Relaxed structures from a DFT study of interstitial O in ScAl7N8 (Cm)

They can include metastable forms and reference structures, such as a clean host or a free molecule. Learned potentials proposed many of the starting structures, and made any amorphous part.

A periodic cell (Al28N32OSc4, charge -2), relaxed in r2SCAN:
65
Lattice="-5.0116 6.3218 5.4805 5.0116 6.3218 -5.4805 -5.0257 6.3218 -5.484" pbc="T T T"
Al -0.041 11.052 -8.238
N -0.698 9.483 -7.448
Al -2.58 9.483 -7.307
N -0.58 12.634 -7.315
Al -2.483 12.659 -7.29
Al -2.56 15.805 -7.348
N -3.18 15.805 -5.599
N -2.965 6.297 -5.457
Sc 5.001 6.315 -5.468
Al 0.069 6.412 -5.508
N 2.009 6.353 -5.478
Sc 0.032 9.483 -5.549
N 2.105 9.484 -5.534
N -2.967 12.668 -5.457
Al -4.958 9.483 -5.381
N -3.026 9.483 -5.424
Al 2.565 7.936 -4.562
Al -2.47 7.877 -4.531
N -0.589 7.867 -4.517
Al -2.469 11.089 -4.532
N -0.588 11.099 -4.518
N -5.677 14.321 -4.517
Al -2.419 14.311 -4.471
N -5.675 17.287 -4.518
N -5.597 7.99 -4.449
N -5.596 10.976 -4.449
Al 0 4.746 -2.752
Al 0.003 7.892 -2.754
N 1.914 7.891 -2.759
Al 0.003 11.074 -2.755
Al -5.052 14.236 -2.758
N -3.191 4.812 -2.679
N 1.919 4.768 -2.71
Al -5.012 7.918 -2.687
N -3.103 7.922 -2.714
Al -5.011 11.048 -2.688
N -3.103 11.044 -2.714
N -3.191 14.151 -2.678
Al -2.365 3.16 -1.997
N -0.642 6.331 -1.939
N -5.672 9.483 -1.887
N -0.595 9.483 -1.852
N -0.641 12.634 -1.937
Al -2.527 6.329 -1.843
Al -2.499 9.483 -1.808
Al -7.493 12.629 -1.809
Al -2.526 12.635 -1.842
N -5.591 12.654 -1.835
N -0.404 3.161 -1.683
Al -4.945 6.236 -0.025
N -3.004 6.291 0.002
Sc -0.012 6.329 0.011
N -3.029 9.483 0.012
Al -0.028 9.482 -0.009
Sc -5.154 9.485 0.132
Al -2.446 4.709 0.918
N -5.492 7.629 0.938
Al -2.536 7.909 0.943
Al -2.535 11.056 0.942
N -5.49 11.342 0.936
Al -7.428 10.975 1.008
O -6.652 9.482 1.762
N -3.097 4.754 2.722
Al -5.011 7.897 2.731
N -3.092 7.876 2.771

A periodic cell (Al28N32OSc4), relaxed in r2SCAN:
65
Lattice="-5.0116 6.3218 5.4805 5.0116 6.3218 -5.4805 -5.0257 6.3218 -5.484" pbc="T T T"
Al 0.015 11.075 -8.221
Al -2.49 9.495 -7.365
N -0.623 9.51 -7.443
Al -2.459 12.677 -7.321
N -0.555 12.68 -7.343
Al -2.558 15.848 -7.32
Al -4.873 9.307 -5.591
N -2.956 6.337 -5.468
N -2.931 9.438 -5.502
Sc -0.106 9.485 -5.481
N 2.014 9.537 -5.463
Sc -5.005 12.655 -5.479
N -2.917 12.705 -5.496
Al -0.084 12.691 -5.482
N -3.051 15.84 -5.455
Sc -5.029 18.949 -5.477
Al 0.032 6.34 -5.425
N 1.972 6.359 -5.433
Al -5.002 15.817 -5.439
N -4.864 10.803 -4.591
N -0.578 7.808 -4.453
Al -2.445 7.874 -4.514
N -5.629 7.989 -4.523
Al 2.525 7.962 -4.528
Al -2.569 11.105 -4.522
N -0.613 11.181 -4.488
N -5.615 14.335 -4.492
Al -2.489 14.255 -4.525
N -5.631 17.3 -4.489
O -6.126 11.486 -4.148
Al -5.012 7.967 -2.76
N -3.09 4.757 -2.719
Al 0.014 4.774 -2.721
N 1.92 4.776 -2.712
Al 0.019 7.896 -2.704
N 1.923 7.924 -2.717
N -3.102 7.95 -2.724
Al -4.922 11.077 -2.686
Al -0.083 11.101 -2.693
Al -4.998 14.259 -2.733
N -3.095 14.27 -2.71
N -3.008 11.088 -2.636
N -5.681 9.533 -1.972
N -0.54 3.154 -1.856
N -0.657 6.33 -1.909
N -0.645 12.697 -1.914
Al -2.464 3.193 -1.809
Al -2.551 6.353 -1.829
Al -2.445 9.494 -1.79
N -0.547 9.477 -1.794
Al -7.461 12.653 -1.815
N -5.527 12.674 -1.781
Al -2.512 12.697 -1.8
N -3.157 6.389 -0.008
Sc -5.046 9.507 -0.018
N -2.976 9.504 0.021
Al -2.479 7.93 0.938
Al -2.83 4.807 0.975
N -5.63 7.854 0.983
Al -7.484 11.099 0.955
Al -2.484 11.072 0.953
N -5.603 11.168 1
Al -4.987 7.888 2.717
N -3.206 4.789 2.825
N -3.075 7.895 2.753

A periodic cell (Al28N32OSc4, charge +2, atomic moments summing to 1.5 μB), relaxed in r2SCAN:
65
Lattice="-5.0116 6.3218 5.4805 5.0116 6.3218 -5.4805 -5.0257 6.3218 -5.484" pbc="T T T"
Al 0.067 11.043 -8.153
N -0.639 9.474 -7.414
Al -2.519 9.433 -7.289
Al -2.436 12.64 -7.286
N -0.527 12.639 -7.302
Sc -5.001 6.318 -5.469
Al -4.967 9.51 -5.488
N -3.04 9.468 -5.469
Sc 0.007 9.462 -5.478
N 2.088 9.463 -5.473
Sc -5.026 12.64 -5.483
N -2.953 12.639 -5.479
Al -4.967 15.769 -5.488
N -3.039 15.811 -5.469
N 2.412 6.317 -4.993
Al -2.462 11.055 -4.586
Al -2.462 14.224 -4.586
N -0.621 7.817 -4.482
Al -2.508 7.916 -4.5
N -5.493 8.025 -4.461
N -5.625 10.958 -4.519
N -0.589 11.143 -4.502
N -5.626 14.322 -4.519
N -5.494 17.253 -4.462
Al 2.709 8.147 -4.346
Al -5.017 11.032 -2.767
N -3.1 11.013 -2.783
Al -5.017 14.247 -2.767
N -3.101 14.267 -2.783
N -3.06 4.72 -2.689
N 1.941 4.727 -2.667
Al 0.024 4.759 -2.735
Al -4.944 7.914 -2.671
N -3.06 7.915 -2.69
Al 0.024 7.877 -2.735
N 1.941 7.908 -2.667
Al 0.014 11.062 -2.745
Al -2.496 12.64 -2.137
N -0.607 6.318 -1.937
N -5.651 9.484 -1.934
Al -7.528 12.64 -1.907
N -5.637 12.64 -1.924
N -0.659 12.64 -1.915
Al -2.423 3.147 -1.822
N -0.519 3.155 -1.83
Al -2.485 6.318 -1.828
Al -7.531 9.524 -1.809
Al -2.423 9.488 -1.822
N -0.519 9.482 -1.83
O -3.503 12.641 -0.502
Al -4.992 6.318 0.031
N -3.045 6.317 0.008
Sc -5.005 9.496 0.003
N -2.924 9.494 0.007
N -7.895 12.64 -0.017
Al -5.463 12.64 -0.049
Al -2.475 4.748 0.925
Al -2.476 7.887 0.924
N -5.6 7.815 0.979
Al -7.52 11.042 0.981
N -5.633 11.142 0.997
Al -2.303 10.811 1.134
N -3.104 4.74 2.731
Al -4.998 7.896 2.735
N -3.104 7.896 2.731

A periodic cell (Al28N32OSc4, charge -1, atomic moments summing to 0.7 μB), relaxed in r2SCAN:
65
Lattice="-5.0116 6.3218 5.4805 5.0116 6.3218 -5.4805 -5.0257 6.3218 -5.484" pbc="T T T"
Al 0.097 10.993 -8.123
Al -2.525 15.799 -7.365
N -0.627 9.44 -7.338
Al -2.519 9.453 -7.254
Al -2.438 12.626 -7.341
N -0.53 12.62 -7.315
N 1.368 7.171 -5.819
N -2.995 6.319 -5.481
Al -0.288 6.43 -5.489
N 2.155 9.619 -5.498
Sc -4.984 12.622 -5.482
N -2.917 12.635 -5.508
N -2.984 15.778 -5.512
Sc 0.083 9.384 -5.432
N -3.118 9.503 -5.445
Al -4.907 15.721 -5.447
Al 2.53 7.969 -4.607
Al -2.429 14.203 -4.572
Al -2.617 7.917 -4.503
N -5.614 7.982 -4.514
N -5.594 10.985 -4.485
Al -2.473 11.069 -4.52
N -0.59 11.115 -4.517
N -5.601 14.263 -4.488
N -0.796 7.869 -4.402
N -5.397 17.111 -4.376
Al 0.04 4.768 -2.761
N 1.918 7.875 -2.773
N -3.056 14.285 -2.817
N 1.965 4.712 -2.718
N -3.032 4.75 -2.703
Al -5.019 7.909 -2.736
N -3.132 7.93 -2.671
Al -0.011 7.889 -2.732
Al -5.008 11.058 -2.727
N -3.094 11.083 -2.683
Al -0.004 11.09 -2.746
Al -4.972 14.211 -2.712
N -5.66 9.477 -1.956
N -0.604 12.682 -1.984
N -0.509 3.173 -1.856
N -0.609 6.318 -1.926
N -5.684 12.618 -1.89
Al -2.416 3.174 -1.845
Al -2.497 6.337 -1.827
Al -2.446 9.501 -1.79
N -0.525 9.49 -1.789
Al -7.557 12.633 -1.846
Al -2.539 12.713 -1.748
Al -0.021 3.168 0.014
Al -4.988 6.301 0.022
N -3.039 6.326 0.017
N -2.937 9.407 0.034
Sc -5.011 9.512 -0.019
O -2.175 12.119 0.018
Sc -0.112 12.544 0.017
N -5.568 7.819 0.949
Al -7.525 11.07 0.941
Al -2.444 4.783 0.953
Al -2.457 7.861 0.958
N -5.62 11.188 0.971
Al -2.244 10.77 1.079
N -3.115 4.741 2.737
Al -4.978 7.901 2.723
N -3.081 7.904 2.757

A periodic cell (Al28N32OSc4, charge +1, atomic moments summing to 0.7 μB), relaxed in r2SCAN:
65
Lattice="-5.0116 6.3218 5.4805 5.0116 6.3218 -5.4805 -5.0257 6.3218 -5.484" pbc="T T T"
Al 0.063 11.035 -8.167
N -0.635 9.467 -7.407
Al -2.52 9.444 -7.294
Al -2.436 12.639 -7.291
N -0.523 12.64 -7.305
Sc -4.997 6.318 -5.469
Al -4.964 9.499 -5.475
N -3.035 9.47 -5.471
Sc 0.013 9.456 -5.476
N 2.092 9.459 -5.471
Sc -5.019 12.64 -5.482
N -2.945 12.64 -5.48
Al -4.964 15.78 -5.475
N -3.035 15.809 -5.471
N 2.38 6.318 -4.967
Al -2.46 11.052 -4.586
Al -2.46 14.227 -4.585
N -0.619 7.811 -4.481
Al -2.502 7.916 -4.503
N -5.492 8.018 -4.465
N -5.622 10.96 -4.52
N -0.583 11.145 -4.503
N -5.622 14.319 -4.52
N -5.492 17.261 -4.465
Al 2.698 8.095 -4.371
Al -5.015 11.034 -2.767
N -3.096 11.014 -2.794
Al -5.015 14.245 -2.767
N -3.097 14.265 -2.794
N -3.061 4.723 -2.688
N 1.947 4.723 -2.668
Al 0.032 4.756 -2.731
Al -4.948 7.922 -2.687
N -3.061 7.913 -2.688
Al 0.032 7.88 -2.731
N 1.947 7.913 -2.668
Al 0.007 11.065 -2.738
Al -2.537 12.64 -2.097
N -0.605 6.318 -1.935
N -5.647 9.49 -1.927
Al -7.526 12.639 -1.899
N -5.648 12.639 -1.934
N -0.683 12.639 -1.915
Al -2.428 3.145 -1.825
N -0.524 3.154 -1.825
Al -2.485 6.318 -1.827
Al -7.531 9.513 -1.813
Al -2.429 9.49 -1.825
N -0.524 9.482 -1.825
O -3.558 12.64 -0.528
Al -5.399 12.64 -0.059
Al -4.984 6.318 0.024
N -3.036 6.318 0.013
Sc -4.999 9.501 0.005
N -2.921 9.498 0.01
N -7.899 12.639 -0.012
Al -2.471 4.74 0.932
Al -2.471 7.896 0.932
N -5.594 7.812 0.978
Al -7.514 11.041 0.978
N -5.63 11.146 0.999
Al -2.314 10.863 1.109
N -3.108 4.743 2.739
Al -5.005 7.892 2.743
N -3.109 7.893 2.739

A periodic cell (Al28N32OSc4, charge +1, atomic moments summing to 0.7 μB), relaxed in r2SCAN:
65
Lattice="-5.0116 6.3218 5.4805 5.0116 6.3218 -5.4805 -5.0257 6.3218 -5.484" pbc="T T T"
Al 0.005 11.05 -8.236
N -0.647 9.492 -7.433
Al -2.494 12.654 -7.364
Al -2.522 9.521 -7.297
N -0.571 12.645 -7.326
Al -2.535 15.798 -7.335
Al 0.01 6.332 -5.479
N 2.066 9.427 -5.506
Al -4.975 9.453 -5.479
N -3.046 9.488 -5.469
Sc -0.009 9.513 -5.5
N -2.925 12.66 -5.5
N -3.11 15.812 -5.513
Al -0.401 12.727 -5.437
Al -2.472 7.897 -4.578
Al 2.551 7.881 -4.564
N -0.596 7.829 -4.529
N -5.606 7.982 -4.509
N -5.519 10.939 -4.491
Al -2.523 11.06 -4.523
N -0.638 11.166 -4.504
N -5.652 14.296 -4.519
Al -2.578 14.271 -4.524
N -5.624 17.299 -4.51
N -3.095 4.684 -2.815
Al 0.036 4.734 -2.782
Al 0.04 7.914 -2.781
N 1.935 7.903 -2.762
Al 0.017 11.098 -2.764
N 1.93 4.754 -2.75
Al -4.999 7.915 -2.746
N -3.08 7.907 -2.749
Al -4.979 11.041 -2.715
N -3.088 11.047 -2.716
Al -5.024 14.237 -2.731
N -3.137 14.236 -2.721
Al -2.416 6.275 -2.101
N -0.56 6.325 -2.003
N -0.636 12.652 -1.956
Al -2.454 3.151 -1.852
N -5.664 9.476 -1.947
N -0.532 9.49 -1.859
Al -2.522 12.648 -1.858
Al -7.471 12.654 -1.853
N -0.541 3.182 -1.824
Al -2.438 9.483 -1.842
N -5.564 12.639 -1.845
N -2.695 5.911 -0.255
Sc -0.01 6.305 -0.034
Sc -5.022 9.481 -0.02
Al -0.017 9.496 -0.009
N -2.945 9.557 -0.02
N -7.968 12.648 -0.031
Sc 0 12.637 -0.021
N -3.051 12.653 -0.01
O -3.575 6.853 0.276
Al -7.499 11.056 0.866
Al -2.47 11.102 0.922
Al -2.342 4.525 1.002
N -5.744 7.917 1.039
N -5.618 11.156 0.95
Al -2.467 8.147 1.069
N -3.075 4.757 2.72
Al -5.021 7.906 2.75
N -3.103 7.939 2.805

A periodic cell (Al28N32OSc4), relaxed in r2SCAN:
65
Lattice="-5.0116 6.3218 5.4805 5.0116 6.3218 -5.4805 -5.0257 6.3218 -5.484" pbc="T T T"
Al 0.026 11.105 -8.245
Al -2.507 9.532 -7.352
N -0.629 9.548 -7.436
Al -2.512 12.685 -7.392
N -0.601 12.683 -7.358
Al 0.036 6.352 -5.5
N 1.99 6.368 -5.502
Al -4.957 9.499 -5.496
N -3.031 9.509 -5.505
N 2.089 9.512 -5.512
Sc 0.009 9.559 -5.512
N -2.937 12.694 -5.521
Al -0.476 12.759 -5.458
N -3.094 15.881 -5.536
Al -2.451 7.929 -4.591
N -0.572 7.859 -4.557
Al 2.567 7.946 -4.582
Al -2.541 11.088 -4.55
N -5.589 8.029 -4.524
N -5.501 10.975 -4.507
N -0.661 11.19 -4.513
Al -2.629 14.327 -4.536
N -5.536 14.402 -4.504
N -5.591 17.368 -4.524
N -3.062 4.762 -2.795
Al 0.058 4.768 -2.807
N 1.947 4.778 -2.779
Al -4.983 7.944 -2.758
N -3.059 7.941 -2.764
Al 0.061 7.944 -2.804
N 1.951 7.952 -2.782
Al 0.037 11.136 -2.788
Al -4.966 11.075 -2.73
N -3.076 11.089 -2.733
Al -4.997 14.297 -2.729
N -3.119 14.288 -2.705
Al -2.392 6.337 -2.002
N -0.524 6.354 -2.044
N -0.613 12.686 -1.974
Al -2.427 3.206 -1.858
Al -7.522 9.525 -1.872
N -5.634 9.508 -1.945
Al -2.412 9.523 -1.865
N -0.506 9.527 -1.885
Al -7.452 12.694 -1.877
N -5.544 12.681 -1.865
Al -2.501 12.692 -1.873
N -0.512 3.21 -1.844
N -2.52 6.238 -0.118
Sc 0.028 0.049 -0.042
Sc -0.061 6.373 -0.045
Sc -4.949 9.445 -0.021
N -2.859 9.561 -0.04
Al 0.015 9.565 -0.023
N -7.939 12.684 -0.048
O -3.775 6.971 0.241
Al -2.342 4.671 0.94
Al -2.403 8.013 0.935
Al -7.463 11.099 0.868
Al -2.437 11.116 0.902
N -5.575 11.158 0.91
N -5.817 7.957 1.039
N -3.054 4.8 2.692
Al -4.998 7.934 2.705
N -3.062 7.951 2.728

A periodic cell (Al28N32OSc4, charge -1, atomic moments summing to 0.7 μB), relaxed in r2SCAN:
65
Lattice="-5.0116 6.3218 5.4805 5.0116 6.3218 -5.4805 -5.0257 6.3218 -5.484" pbc="T T T"
Al 0.042 11.058 -8.182
N -0.638 9.489 -7.419
Al -2.518 9.45 -7.323
Al -2.448 12.645 -7.281
N -0.53 12.638 -7.293
Al -2.528 15.807 -7.318
Al -4.941 9.434 -5.451
N -2.99 9.436 -5.479
Sc -0.005 9.434 -5.478
N 2.055 9.449 -5.452
N -2.961 12.643 -5.467
N -3.019 15.823 -5.454
Al -4.958 15.853 -5.507
N 2.188 6.356 -5.266
Sc -5.046 12.64 -5.349
Al 0.235 6.225 -5.093
Al -2.436 11.057 -4.584
N -0.561 11.152 -4.555
N -5.638 14.431 -4.598
Al -2.452 7.836 -4.544
N -5.523 7.979 -4.469
Al 2.642 7.956 -4.451
N -5.609 10.871 -4.546
Al -2.45 14.212 -4.536
N -5.537 17.292 -4.468
N -0.562 7.761 -4.445
Al -5.001 14.349 -2.865
Al -4.985 11.02 -2.751
N -3.023 10.968 -2.837
Al -0.032 11.083 -2.768
N -3.078 4.713 -2.671
N 1.952 4.736 -2.673
Al -4.958 7.894 -2.713
N -3.047 7.87 -2.714
Al 0.036 7.879 -2.664
N 1.933 7.886 -2.68
N -3.117 14.21 -2.708
Al 0.036 4.712 -2.584
N -5.839 12.744 -2.575
N -5.686 9.427 -1.99
N -0.711 12.632 -1.971
Al -7.571 12.645 -1.926
Al -2.446 3.122 -1.789
N -0.541 3.104 -1.769
Al -2.473 6.302 -1.8
N -0.586 6.318 -1.829
Al -2.437 9.473 -1.848
N -0.528 9.494 -1.84
Al -2.679 12.541 -1.764
O -4.639 11.744 -1.123
Sc -5.028 9.658 -0.066
N -7.957 12.62 -0.054
N -3.015 6.325 0.04
Al -4.968 6.352 0.023
N -2.949 9.526 -0.014
Sc -0.058 12.641 -0.036
N -5.587 7.871 0.933
Al -2.489 7.955 0.926
Al -2.458 4.704 0.954
Al -2.383 11.025 1.009
Al -7.488 11.087 0.985
N -5.642 11.129 1.215
N -3.148 4.716 2.738
Al -5.049 7.882 2.716
N -3.158 7.926 2.722

A periodic cell (Al28N32OSc4, charge -1, atomic moments summing to 0.8 μB), relaxed in r2SCAN:
65
Lattice="-5.0116 6.3218 5.4805 5.0116 6.3218 -5.4805 -5.0257 6.3218 -5.484" pbc="T T T"
Al 0.018 11.046 -8.245
N -0.574 9.457 -7.489
Al 2.475 9.494 -7.347
Al -2.429 12.623 -7.274
N -0.513 12.631 -7.276
Al -2.512 9.421 -7.241
O -3.86 8.522 -5.895
Sc -4.895 6.453 -5.455
Sc -0.085 9.511 -5.486
N 2.062 9.479 -5.485
Sc -5.001 12.603 -5.494
N -2.925 12.674 -5.452
Al -4.973 15.828 -5.467
N -3.02 15.803 -5.46
N -2.26 9.707 -5.353
Al -2.429 7.934 -4.635
N -0.487 7.769 -4.491
Al 2.395 7.859 -4.492
N -5.612 10.926 -4.513
Al -2.443 14.237 -4.53
N -5.557 14.306 -4.544
N -5.576 17.344 -4.535
N -5.82 7.924 -4.387
Al -2.305 11.254 -4.422
N -0.423 11.266 -4.423
N -3.099 4.751 -2.758
N -3.09 7.933 -2.796
Al -4.96 11.027 -2.761
Al -4.965 14.221 -2.772
Al 0.027 4.744 -2.729
N 1.949 4.719 -2.68
Al -5.016 7.915 -2.731
Al 0.026 7.878 -2.719
N 1.908 7.866 -2.652
N -3.047 11.089 -2.699
Al 0.089 11.113 -2.669
N -3.071 14.216 -2.734
N -0.662 3.195 -1.904
Al -2.505 6.333 -1.895
N -0.627 6.315 -1.939
N -5.621 9.486 -1.924
Al -2.425 9.491 -1.861
Al -7.411 12.621 -1.85
N -5.509 12.627 -1.87
N -0.599 12.671 -1.876
Al -7.505 9.465 -1.828
N -0.513 9.495 -1.838
Al -2.49 12.666 -1.78
Al -0.37 3.035 -0.016
N -2.978 6.341 -0.028
Al -4.908 6.373 0.031
Sc -4.961 9.475 0
N -2.891 9.479 -0.021
N -7.817 12.573 -0.02
Al -5.011 12.608 0.006
N -3.083 12.602 0.027
Al -2.496 4.735 0.939
Al -2.406 7.915 0.914
Al -7.435 11.051 0.94
Al -2.432 11.05 0.948
N -5.57 7.832 1.005
N -5.56 11.117 0.99
N -3.014 7.858 2.689
N -3.03 4.732 2.768
Al -4.938 7.916 2.787

A periodic cell (Al28N32OSc4, charge -2), relaxed in r2SCAN:
65
Lattice="-5.0116 6.3218 5.4805 5.0116 6.3218 -5.4805 -5.0257 6.3218 -5.484" pbc="T T T"
Al 0.026 11.037 -8.24
N -0.649 9.45 -7.477
Al -2.542 9.496 -7.307
N -0.56 12.642 -7.349
Al -2.457 12.67 -7.284
Al -4.714 16.013 -5.554
N -2.765 16.016 -5.557
N -2.872 6.403 -5.512
Al -4.947 9.479 -5.456
Sc 0.017 9.507 -5.509
N -2.926 12.643 -5.468
Al -0.102 12.654 -5.476
N 2.051 6.333 -5.375
N -3 9.503 -5.445
N 2.083 9.548 -5.421
Al 0.122 6.344 -5.332
Sc -5.08 12.756 -5.325
O -4.526 14.603 -4.586
Al -2.413 7.926 -4.537
N -5.567 7.99 -4.501
Al 2.588 7.96 -4.512
N -5.507 10.916 -4.5
Al -2.482 11.095 -4.513
N -0.61 11.147 -4.49
Al -2.626 14.302 -4.529
N -5.557 17.313 -4.534
N -0.526 7.865 -4.434
N -6.361 13.265 -3.773
Al 0.051 11.123 -2.753
Al -5.012 14.159 -2.802
N -3.078 4.757 -2.743
N 1.954 4.785 -2.687
Al -4.95 7.914 -2.745
N -3.043 7.935 -2.723
Al 0.058 7.924 -2.672
N 1.965 7.936 -2.69
N -3.035 11.04 -2.684
Al -4.934 11.063 -2.714
Al 0.045 4.804 -2.624
N -3.025 14.249 -2.608
N -5.567 9.471 -1.973
Al -7.286 12.761 -2.039
Al -7.428 9.562 -1.908
N -0.66 12.636 -1.923
Al -2.458 3.203 -1.774
N -0.574 3.225 -1.77
Al -2.536 6.343 -1.817
N -0.636 6.382 -1.838
Al -2.421 9.483 -1.763
N -0.483 9.528 -1.787
Al -2.53 12.646 -1.777
N -5.37 12.557 -1.616
N -3.227 6.305 -0.065
Sc -5.122 9.542 0.022
Sc -9.949 12.689 -0.044
N -2.963 9.446 0.065
Al -7.377 11.212 0.945
Al -2.375 4.903 0.983
N -5.67 7.844 0.988
Al -2.429 11.032 0.978
Al -2.76 7.815 1.054
N -5.524 11.219 1.115
N -3.063 4.795 2.75
Al -5.144 7.933 2.786
N -3.315 7.997 2.89

A periodic cell (Al28N32OSc4, charge -2), relaxed in r2SCAN:
65
Lattice="-5.0116 6.3218 5.4805 5.0116 6.3218 -5.4805 -5.0257 6.3218 -5.484" pbc="T T T"
Al 0.005 11.082 -8.243
Al -2.526 9.499 -7.413
N -0.65 9.516 -7.448
N -0.712 12.595 -7.42
Al -2.573 12.656 -7.375
Al 0.041 6.343 -5.49
Sc -4.971 6.371 -5.484
N 1.997 6.375 -5.478
N -2.988 9.499 -5.54
N 2.106 9.492 -5.471
Sc 0.028 9.588 -5.526
N -2.975 12.69 -5.519
Al -0.414 12.842 -5.529
N -3.106 15.885 -5.497
Al -4.917 9.453 -5.442
Al -2.406 7.928 -4.61
N -0.531 7.88 -4.585
Al -2.524 11.12 -4.572
Al 2.598 7.939 -4.534
N -0.612 11.256 -4.536
Al -2.67 14.298 -4.52
N -5.54 14.395 -4.522
N -5.57 17.363 -4.522
N -5.554 7.994 -4.443
N -5.416 10.871 -4.426
Al 0.021 4.784 -2.795
N 1.906 4.753 -2.794
Al 0.051 7.945 -2.806
N 1.939 7.949 -2.757
N -2.984 7.971 -2.833
Al 0.05 11.148 -2.79
Al -5.018 14.281 -2.758
N -3.079 4.791 -2.731
Al -4.933 11.042 -2.689
N -3.038 11.109 -2.731
N -3.14 14.295 -2.665
Al -4.907 7.904 -2.587
N -0.54 6.378 -2.062
N -5.649 9.513 -1.898
Al -2.392 9.535 -1.877
N -0.491 9.542 -1.904
Al -7.453 12.675 -1.908
N -5.542 12.669 -1.865
N -0.608 12.679 -1.928
Al -2.432 3.218 -1.817
N -0.515 3.207 -1.801
Al -2.466 6.398 -1.807
Al -7.525 9.514 -1.833
Al -2.494 12.7 -1.847
O -4.081 7.549 -0.566
N -2.791 9.621 -0.053
N -7.914 12.687 -0.064
N -2.291 6.154 0.028
Sc -0.171 6.306 -0.022
Sc -4.91 9.379 0
Al -0.011 9.547 -0.023
Al -2.507 7.874 0.735
Al -7.458 11.109 0.908
Al -2.418 11.122 0.913
N -5.583 11.16 0.924
Al -2.273 4.65 0.979
N -5.871 7.93 1.117
N -3.107 7.907 2.636
N -3.05 4.77 2.723
Al -5.032 7.929 2.736

A periodic cell (Al28N32OSc4), relaxed in r2SCAN:
65
Lattice="-5.0116 6.3218 5.4805 5.0116 6.3218 -5.4805 -5.0257 6.3218 -5.484" pbc="T T T"
Al 0.03 11.054 -8.252
N -0.586 9.472 -7.492
Al -2.475 9.472 -7.406
Al 2.469 9.471 -7.376
Al -2.417 12.613 -7.299
N -0.51 12.628 -7.308
O -3.716 9.479 -6.048
N -2.907 6.34 -5.467
Sc -4.988 6.363 -5.474
Sc -0.082 9.472 -5.501
N 2.083 9.471 -5.495
Sc -4.988 12.579 -5.474
N -2.907 12.602 -5.467
Al -4.973 15.793 -5.461
N -3.021 15.793 -5.461
N -2.466 9.471 -5.248
Al 2.476 7.879 -4.503
N -5.679 7.974 -4.464
N -5.68 10.969 -4.463
Al -2.451 14.199 -4.547
N -5.576 14.282 -4.535
N -5.576 17.305 -4.535
Al -2.311 7.782 -4.429
N -0.442 7.759 -4.447
Al -2.311 11.159 -4.43
N -0.442 11.184 -4.448
N -3.093 4.745 -2.753
N 1.962 4.754 -2.761
Al -4.983 14.21 -2.771
N -3.094 14.197 -2.754
Al 0.032 4.733 -2.743
Al -4.977 7.911 -2.739
N -3.06 7.884 -2.696
Al 0.08 7.861 -2.679
N 1.967 7.873 -2.668
Al -4.977 11.032 -2.739
N -3.059 11.058 -2.696
Al 0.08 11.081 -2.679
N -0.668 3.148 -1.933
N -0.607 6.29 -1.918
N -5.606 9.472 -1.928
N -0.608 12.652 -1.918
Al -2.491 6.292 -1.822
Al -7.487 9.471 -1.823
Al -2.419 9.471 -1.825
N -0.505 9.471 -1.823
N -5.521 12.636 -1.826
Al -7.428 12.651 -1.818
Al -2.492 12.65 -1.823
Al -0.422 3.15 -0.035
Al -4.946 6.334 0.015
N -3.019 6.318 0.01
Sc -4.988 9.471 0.007
N -2.917 9.471 -0.004
Al -4.945 12.609 0.016
N -3.018 12.624 0.01
Al -2.43 7.898 0.92
Al -2.43 11.044 0.919
Al -7.462 11.066 0.934
Al -2.536 4.741 0.978
N -5.586 7.799 0.975
N -5.586 11.144 0.975
Al -4.979 7.886 2.737
N -3.05 7.867 2.721
N -3.045 4.748 2.813

A periodic cell (Al28N32OSc4, charge +2, atomic moments summing to 1.5 μB), relaxed in r2SCAN:
65
Lattice="-5.0116 6.3218 5.4805 5.0116 6.3218 -5.4805 -5.0257 6.3218 -5.484" pbc="T T T"
Al 0.013 11.095 -8.254
N -0.636 9.536 -7.456
Al -2.48 12.699 -7.395
N -0.555 12.695 -7.352
Al -2.508 9.566 -7.319
N -2.952 6.373 -5.525
Al 0.025 6.376 -5.492
N 1.975 6.375 -5.507
Al -4.955 9.494 -5.507
N -3.03 9.534 -5.491
Sc -0.001 9.548 -5.521
N 2.08 9.481 -5.525
N -2.876 12.705 -5.516
Al -0.473 12.756 -5.466
N -3.088 15.86 -5.52
Al -2.463 7.945 -4.6
Al 2.56 7.923 -4.58
N -0.583 7.871 -4.54
N -5.595 8.033 -4.53
N -5.501 10.985 -4.506
Al -2.508 11.094 -4.532
N -0.62 11.197 -4.519
N -5.614 14.339 -4.54
Al -2.557 14.326 -4.531
N -5.61 17.342 -4.53
N -3.082 4.738 -2.813
Al 0.057 4.772 -2.797
N 1.947 4.8 -2.77
Al -4.985 7.967 -2.766
N -3.068 7.958 -2.768
Al 0.058 7.973 -2.798
N 1.95 7.951 -2.778
Al 0.037 11.135 -2.779
Al -4.963 11.093 -2.718
N -3.073 11.094 -2.732
Al -5 14.282 -2.744
N -3.114 14.287 -2.732
Al -2.386 6.335 -2.155
N -0.544 6.373 -2.023
N -5.648 9.525 -1.963
N -0.622 12.696 -1.987
Al -2.431 3.196 -1.867
Al -7.531 9.518 -1.86
Al -2.421 9.53 -1.86
N -0.516 9.536 -1.873
Al -7.452 12.693 -1.865
N -5.548 12.688 -1.857
Al -2.511 12.695 -1.873
N -0.519 3.224 -1.844
N -2.645 5.986 -0.249
Sc 0.028 6.352 -0.051
Sc -5.016 9.531 -0.032
Al 0.011 9.545 -0.029
N -2.933 9.586 -0.038
O -3.533 6.854 0.261
Al -7.486 11.107 0.85
Al -2.459 11.144 0.9
N -5.606 11.205 0.94
Al -2.314 4.53 1.018
N -5.716 7.951 1.017
Al -2.419 8.214 1.065
N -3.058 4.799 2.71
Al -4.999 7.952 2.73
N -3.085 7.972 2.779
Sc -5.012 6.362 5.435
